Relaxed surfaces of Ni (Fm-3m)

Miller indices refer to the conventional cell with roughly a = 3.5 Å. A slab's termination, or an adsorbate's site, needn't be the most stable one. Unless it was free, the lattice is the bulk crystal's, which may come from another functional.

A (111) slab with C added as an adsorbate (CNi35, net moment 21.9 μB), relaxed in RPBE with the first 21 atoms held:
36
Lattice="-1.2562 6.5272 0 -6.2808 2.1757 0 0 0 22.1853" pbc="T T F"
Ni 0 0 5.766
Ni -3.769 2.176 5.766
Ni -1.256 2.176 5.766
Ni -5.025 4.351 5.766
Ni -2.512 4.351 5.766
Ni -6.281 6.527 5.766
Ni -3.769 6.527 5.766
Ni -2.512 1.45 7.791
Ni -6.281 3.626 7.791
Ni -3.769 3.626 7.791
Ni -1.256 3.626 7.791
Ni -5.025 5.802 7.791
Ni -2.512 5.802 7.791
Ni -6.281 7.978 7.791
Ni -1.256 0.725 9.843
Ni -5.025 2.901 9.843
Ni -2.512 2.901 9.843
Ni -6.281 5.077 9.843
Ni -3.769 5.077 9.843
Ni -1.256 5.077 9.843
Ni -5.025 7.252 9.843
Ni 0 0 11.858
Ni -3.774 2.175 11.896
Ni -1.253 2.172 11.896
Ni -5.025 4.349 11.895
Ni -2.51 4.356 11.896
Ni -6.283 6.529 11.895
Ni -3.766 6.528 11.895
Ni -2.524 1.466 13.916
Ni -3.75 3.628 13.916
Ni -1.264 3.609 13.916
Ni -5.025 5.802 13.923
Ni -6.274 3.677 13.989
Ni -2.56 5.782 13.989
Ni -6.24 7.947 13.989
C 0 0 14.928

A (111) slab with C added as an adsorbate (CNi35, net moment 21.9 μB), relaxed in RPBE with the first 21 atoms held:
36
Lattice="-1.2562 6.5272 0 -6.2808 2.1757 0 0 0 22.1853" pbc="T T F"
Ni 0 0 5.766
Ni -3.769 2.176 5.766
Ni -1.256 2.176 5.766
Ni -5.025 4.351 5.766
Ni -2.512 4.351 5.766
Ni -6.281 6.527 5.766
Ni -3.769 6.527 5.766
Ni -2.512 1.45 7.791
Ni -6.281 3.626 7.791
Ni -3.769 3.626 7.791
Ni -1.256 3.626 7.791
Ni -5.025 5.802 7.791
Ni -2.512 5.802 7.791
Ni -6.281 7.978 7.791
Ni -1.256 0.725 9.843
Ni -5.025 2.901 9.843
Ni -2.512 2.901 9.843
Ni -6.281 5.077 9.843
Ni -3.769 5.077 9.843
Ni -1.256 5.077 9.843
Ni -5.025 7.252 9.843
Ni -3.762 2.177 11.893
Ni -1.252 2.175 11.885
Ni -5.027 4.345 11.893
Ni -2.517 4.356 11.893
Ni -6.281 6.527 11.888
Ni -3.77 6.531 11.885
Ni -1.259 6.524 11.885
Ni -3.769 3.626 13.905
Ni -1.256 3.657 13.903
Ni -5.052 5.787 13.903
Ni -6.254 7.962 13.903
Ni -2.538 1.475 14.018
Ni -6.247 3.636 14.018
Ni -2.521 5.768 14.018
C -1.256 0.725 14.988

A (111) slab with CH3 added as an adsorbate (CH3Ni35, net moment 23.3 μB), relaxed in RPBE with the first 21 atoms held:
39
Lattice="-1.2562 6.5272 0 -6.2808 2.1757 0 0 0 22.1853" pbc="T T F"
Ni 0 0 5.766
Ni -3.769 2.176 5.766
Ni -1.256 2.176 5.766
Ni -5.025 4.351 5.766
Ni -2.512 4.351 5.766
Ni -6.281 6.527 5.766
Ni -3.769 6.527 5.766
Ni -2.512 1.45 7.791
Ni -6.281 3.626 7.791
Ni -3.769 3.626 7.791
Ni -1.256 3.626 7.791
Ni -5.025 5.802 7.791
Ni -2.512 5.802 7.791
Ni -6.281 7.978 7.791
Ni -1.256 0.725 9.843
Ni -5.025 2.901 9.843
Ni -2.512 2.901 9.843
Ni -6.281 5.077 9.843
Ni -3.769 5.077 9.843
Ni -1.256 5.077 9.843
Ni -5.025 7.252 9.843
Ni -3.775 2.195 11.901
Ni -1.256 2.176 11.871
Ni -5.025 4.353 11.894
Ni -2.513 4.351 11.894
Ni -6.261 6.524 11.901
Ni -3.767 6.527 11.894
Ni -1.269 6.512 11.901
Ni -2.514 1.483 13.884
Ni -6.308 3.609 13.884
Ni -1.228 3.611 13.884
Ni -6.281 7.978 13.898
Ni -3.77 3.627 13.976
Ni -5.024 5.803 13.976
Ni -2.512 5.8 13.976
C -3.769 5.077 15.561
H -3.771 4.049 15.993
H -4.658 5.593 15.992
H -2.878 5.589 15.993

A (111) slab with CH3 added as an adsorbate (CH3Ni35, net moment 23.4 μB), relaxed in RPBE with the first 21 atoms held:
39
Lattice="-1.2562 6.5272 0 -6.2808 2.1757 0 0 0 22.1853" pbc="T T F"
Ni 0 0 5.766
Ni -3.769 2.176 5.766
Ni -1.256 2.176 5.766
Ni -5.025 4.351 5.766
Ni -2.512 4.351 5.766
Ni -6.281 6.527 5.766
Ni -3.769 6.527 5.766
Ni -2.512 1.45 7.791
Ni -6.281 3.626 7.791
Ni -3.769 3.626 7.791
Ni -1.256 3.626 7.791
Ni -5.025 5.802 7.791
Ni -2.512 5.802 7.791
Ni -6.281 7.978 7.791
Ni -1.256 0.725 9.843
Ni -5.025 2.901 9.843
Ni -2.512 2.901 9.843
Ni -6.281 5.077 9.843
Ni -3.769 5.077 9.843
Ni -1.256 5.077 9.843
Ni -5.025 7.252 9.843
Ni 0 0 11.894
Ni -3.773 2.169 11.89
Ni -1.248 2.175 11.89
Ni -5.037 4.35 11.895
Ni -2.516 4.359 11.89
Ni -6.276 6.539 11.895
Ni -3.761 6.517 11.895
Ni -2.542 1.461 13.884
Ni -3.744 3.647 13.884
Ni -1.251 3.595 13.884
Ni -5.025 5.802 13.894
Ni -6.281 3.613 13.982
Ni -2.501 5.808 13.982
Ni -6.292 7.985 13.982
C 0 0 15.591
H -6.283 3.204 16.02
H -2.146 6.012 16.02
H -6.646 8.191 16.02
